Relaxed structures from a DFT study of a single Ru adatom at an A step (with a square microfacet), with Sb in every third site of its edge, of Ru(0001)

They can include metastable forms and reference structures, such as a clean host or a free molecule. Learned potentials proposed many of the starting structures, and made any amorphous part.

A clean slab (Ru107Sb, net moment 0.5 μB), relaxed in r2SCAN+rVV10 with the first 54 atoms held:
108
Lattice="8.0898 0 0 0 19.1606 0 0 0 24.5" pbc="T T F"
Ru 0 9.274 2
Ru 2.697 9.274 2
Ru 5.393 9.274 2
Ru 1.348 0.453 2.173
Ru 4.045 0.453 2.173
Ru 6.742 0.453 2.173
Ru 1.348 11.552 2.518
Ru 4.045 11.552 2.518
Ru 6.742 11.552 2.518
Ru 0 2.73 2.691
Ru 2.697 2.73 2.691
Ru 5.393 2.73 2.691
Ru 0 13.829 3.037
Ru 2.697 13.829 3.037
Ru 5.393 13.829 3.037
Ru 1.348 5.007 3.21
Ru 4.045 5.007 3.21
Ru 6.742 5.007 3.21
Ru 1.348 16.106 3.555
Ru 4.045 16.106 3.555
Ru 6.742 16.106 3.555
Ru 0 7.284 3.728
Ru 2.697 7.284 3.728
Ru 5.393 7.284 3.728
Ru 0 18.383 4.073
Ru 2.697 18.383 4.073
Ru 5.393 18.383 4.073
Ru 1.348 9.561 4.246
Ru 4.045 9.561 4.246
Ru 6.742 9.561 4.246
Ru 1.348 1.499 4.592
Ru 4.045 1.499 4.592
Ru 6.742 1.499 4.592
Ru 0 11.838 4.765
Ru 2.697 11.838 4.765
Ru 5.393 11.838 4.765
Ru 0 3.776 5.11
Ru 2.697 3.776 5.11
Ru 5.393 3.776 5.11
Ru 1.348 14.116 5.283
Ru 4.045 14.116 5.283
Ru 6.742 14.116 5.283
Ru 1.348 6.053 5.629
Ru 4.045 6.053 5.629
Ru 6.742 6.053 5.629
Ru 0 16.393 5.801
Ru 2.697 16.393 5.801
Ru 5.393 16.393 5.801
Ru 0 8.33 6.147
Ru 2.697 8.33 6.147
Ru 5.393 8.33 6.147
Ru 1.348 18.67 6.32
Ru 4.045 18.67 6.32
Ru 6.742 18.67 6.32
Ru 1.349 10.617 6.661
Ru 4.044 10.617 6.661
Ru 6.742 10.616 6.662
Ru 5.396 1.801 6.832
Ru 8.087 1.801 6.832
Ru 2.697 1.796 6.858
Ru 0 12.895 7.178
Ru 2.696 12.891 7.18
Ru 5.394 12.895 7.178
Ru 1.344 4.072 7.354
Ru 4.05 4.071 7.354
Ru 6.742 4.062 7.358
Ru 1.349 15.168 7.708
Ru 4.044 15.168 7.708
Ru 6.741 15.167 7.707
Ru 0.003 6.345 7.879
Ru 2.696 6.341 7.882
Ru 5.391 6.345 7.88
Ru 0.003 17.433 8.21
Ru 2.697 17.439 8.213
Ru 5.391 17.433 8.21
Ru 1.347 8.615 8.388
Ru 4.046 8.615 8.389
Ru 6.742 8.613 8.387
Ru 1.347 0.567 8.716
Ru 4.047 0.567 8.715
Ru 6.742 0.571 8.728
Ru 0.004 10.935 8.941
Ru 2.697 10.925 8.935
Ru 5.388 10.934 8.939
Ru 2.697 2.897 9.235
Ru 5.397 2.881 9.248
Ru 8.086 2.881 9.247
Ru 1.343 13.183 9.36
Ru 4.05 13.183 9.36
Ru 6.741 13.161 9.362
Ru 1.342 5.117 9.705
Ru 4.051 5.117 9.704
Ru 6.741 5.113 9.705
Ru 0.014 15.459 9.864
Ru 2.697 15.451 9.884
Ru 5.378 15.458 9.865
Ru 0 7.432 10.21
Ru 2.697 7.43 10.211
Ru 5.393 7.432 10.209
Ru 1.297 17.662 10.384
Ru 4.096 17.661 10.385
Ru 6.742 17.787 10.378
Ru 1.349 9.586 10.687
Ru 4.045 9.586 10.687
Ru 6.742 9.589 10.686
Ru 5.458 0.758 10.885
Ru 8.024 0.757 10.886
Sb 2.696 0.823 11.178

A clean slab (Ru107Sb), relaxed in PBEsol with the first 54 atoms held:
108
Lattice="8.0733 0 0 0 19.1215 0 0 0 24.45" pbc="T T F"
Ru 0 9.256 1.996
Ru 2.691 9.256 1.996
Ru 5.382 9.256 1.996
Ru 1.345 0.452 2.168
Ru 4.037 0.452 2.168
Ru 6.728 0.452 2.168
Ru 1.345 11.528 2.513
Ru 4.037 11.528 2.513
Ru 6.728 11.528 2.513
Ru 0 2.725 2.686
Ru 2.691 2.725 2.686
Ru 5.382 2.725 2.686
Ru 0 13.8 3.03
Ru 2.691 13.8 3.03
Ru 5.382 13.8 3.03
Ru 1.345 4.997 3.203
Ru 4.037 4.997 3.203
Ru 6.728 4.997 3.203
Ru 1.345 16.073 3.548
Ru 4.037 16.073 3.548
Ru 6.728 16.073 3.548
Ru 0 7.269 3.72
Ru 2.691 7.269 3.72
Ru 5.382 7.269 3.72
Ru 0 18.345 4.065
Ru 2.691 18.345 4.065
Ru 5.382 18.345 4.065
Ru 1.345 9.542 4.238
Ru 4.037 9.542 4.238
Ru 6.728 9.542 4.238
Ru 1.345 1.496 4.582
Ru 4.037 1.496 4.582
Ru 6.728 1.496 4.582
Ru 0 11.814 4.755
Ru 2.691 11.814 4.755
Ru 5.382 11.814 4.755
Ru 0 3.769 5.1
Ru 2.691 3.769 5.1
Ru 5.382 3.769 5.1
Ru 1.345 14.087 5.272
Ru 4.037 14.087 5.272
Ru 6.728 14.087 5.272
Ru 1.345 6.041 5.617
Ru 4.037 6.041 5.617
Ru 6.728 6.041 5.617
Ru 0 16.359 5.79
Ru 2.691 16.359 5.79
Ru 5.382 16.359 5.79
Ru 0 8.313 6.135
Ru 2.691 8.313 6.135
Ru 5.382 8.313 6.135
Ru 1.345 18.632 6.307
Ru 4.037 18.632 6.307
Ru 6.728 18.632 6.307
Ru 1.346 10.594 6.648
Ru 4.036 10.594 6.648
Ru 6.728 10.594 6.649
Ru 2.691 1.792 6.844
Ru 5.385 1.797 6.82
Ru 8.071 1.797 6.82
Ru -0.001 12.868 7.165
Ru 2.691 12.864 7.167
Ru 5.383 12.868 7.165
Ru 1.341 4.062 7.34
Ru 4.041 4.062 7.34
Ru 6.728 4.053 7.345
Ru 1.347 15.135 7.693
Ru 4.035 15.135 7.693
Ru 6.728 15.133 7.691
Ru 0.002 6.329 7.864
Ru 2.691 6.327 7.868
Ru 5.38 6.329 7.864
Ru 0.003 17.397 8.193
Ru 2.691 17.403 8.197
Ru 5.379 17.397 8.193
Ru 1.344 8.596 8.372
Ru 4.038 8.596 8.372
Ru 6.728 8.594 8.371
Ru 1.343 0.564 8.699
Ru 4.039 0.564 8.699
Ru 6.728 0.568 8.709
Ru 0.004 10.91 8.923
Ru 2.691 10.901 8.917
Ru 5.378 10.91 8.923
Ru 2.691 2.888 9.219
Ru 5.385 2.87 9.235
Ru 8.07 2.87 9.235
Ru 6.728 13.138 9.348
Ru 1.341 13.158 9.346
Ru 4.041 13.158 9.346
Ru 1.34 5.107 9.688
Ru 4.042 5.107 9.688
Ru 6.728 5.104 9.688
Ru 0.013 15.425 9.847
Ru 5.369 15.425 9.847
Ru 2.691 15.416 9.865
Ru 0.001 7.41 10.191
Ru 2.691 7.409 10.193
Ru 5.381 7.41 10.191
Ru 1.297 17.624 10.364
Ru 4.085 17.624 10.364
Ru 6.728 17.74 10.359
Ru 1.345 9.562 10.666
Ru 4.037 9.562 10.666
Ru 6.728 9.565 10.665
Ru 5.448 0.749 10.863
Ru 8.007 0.749 10.863
Sb 2.691 0.821 11.15

A clean slab (Ru107Sb), relaxed in RPBE with the first 54 atoms held:
108
Lattice="8.2032 0 0 0 19.4292 0 0 0 24.8435" pbc="T T F"
Ru 0 9.405 2.028
Ru 2.734 9.405 2.028
Ru 5.469 9.405 2.028
Ru 1.367 0.46 2.203
Ru 4.102 0.46 2.203
Ru 6.836 0.46 2.203
Ru 1.367 11.714 2.554
Ru 4.102 11.714 2.554
Ru 6.836 11.714 2.554
Ru 0 2.769 2.729
Ru 2.734 2.769 2.729
Ru 5.469 2.769 2.729
Ru 0 14.023 3.079
Ru 2.734 14.023 3.079
Ru 5.469 14.023 3.079
Ru 1.367 5.077 3.255
Ru 4.102 5.077 3.255
Ru 6.836 5.077 3.255
Ru 1.367 16.331 3.605
Ru 4.102 16.331 3.605
Ru 6.836 16.331 3.605
Ru 0 7.386 3.78
Ru 2.734 7.386 3.78
Ru 5.469 7.386 3.78
Ru 0 18.64 4.131
Ru 2.734 18.64 4.131
Ru 5.469 18.64 4.131
Ru 1.367 9.695 4.306
Ru 4.102 9.695 4.306
Ru 6.836 9.695 4.306
Ru 1.367 1.52 4.656
Ru 4.102 1.52 4.656
Ru 6.836 1.52 4.656
Ru 0 12.005 4.832
Ru 2.734 12.005 4.832
Ru 5.469 12.005 4.832
Ru 0 3.829 5.182
Ru 2.734 3.829 5.182
Ru 5.469 3.829 5.182
Ru 1.367 14.313 5.357
Ru 4.102 14.313 5.357
Ru 6.836 14.313 5.357
Ru 1.367 6.138 5.707
Ru 4.102 6.138 5.707
Ru 6.836 6.138 5.707
Ru 0 16.622 5.883
Ru 2.734 16.622 5.883
Ru 5.469 16.622 5.883
Ru 0 8.447 6.233
Ru 2.734 8.447 6.233
Ru 5.469 8.447 6.233
Ru 1.367 18.931 6.408
Ru 4.102 18.931 6.408
Ru 6.836 18.931 6.408
Ru 1.367 10.765 6.752
Ru 4.102 10.765 6.752
Ru 6.836 10.765 6.753
Ru 5.471 1.825 6.927
Ru 8.201 1.825 6.927
Ru 2.734 1.82 6.954
Ru -0.001 13.075 7.279
Ru 2.734 13.071 7.281
Ru 5.469 13.075 7.279
Ru 1.363 4.129 7.455
Ru 4.106 4.129 7.455
Ru 6.836 4.12 7.461
Ru 1.369 15.38 7.815
Ru 4.1 15.38 7.815
Ru 6.836 15.378 7.814
Ru 0.002 6.432 7.99
Ru 2.734 6.43 7.993
Ru 5.467 6.432 7.99
Ru 0.003 17.677 8.323
Ru 2.734 17.683 8.327
Ru 5.466 17.677 8.323
Ru 1.366 8.734 8.506
Ru 4.103 8.734 8.506
Ru 6.836 8.732 8.504
Ru 1.364 0.576 8.839
Ru 4.104 0.576 8.839
Ru 6.836 0.58 8.853
Ru 0.004 11.086 9.064
Ru 2.734 11.075 9.056
Ru 5.465 11.086 9.064
Ru 2.734 2.936 9.359
Ru 5.472 2.919 9.371
Ru 8.2 2.919 9.371
Ru 6.836 13.348 9.489
Ru 1.362 13.369 9.488
Ru 4.106 13.369 9.488
Ru 1.361 5.189 9.837
Ru 4.108 5.189 9.837
Ru 6.836 5.186 9.837
Ru 0.016 15.674 10
Ru 2.734 15.668 10.019
Ru 5.453 15.674 10
Ru 0.001 7.534 10.351
Ru 2.734 7.532 10.353
Ru 5.468 7.534 10.351
Ru 1.315 17.907 10.526
Ru 4.153 17.907 10.526
Ru 6.836 18.03 10.519
Ru 1.367 9.717 10.837
Ru 4.102 9.717 10.837
Ru 6.836 9.719 10.835
Ru 5.537 0.756 11.042
Ru 8.135 0.756 11.042
Sb 2.734 0.833 11.343
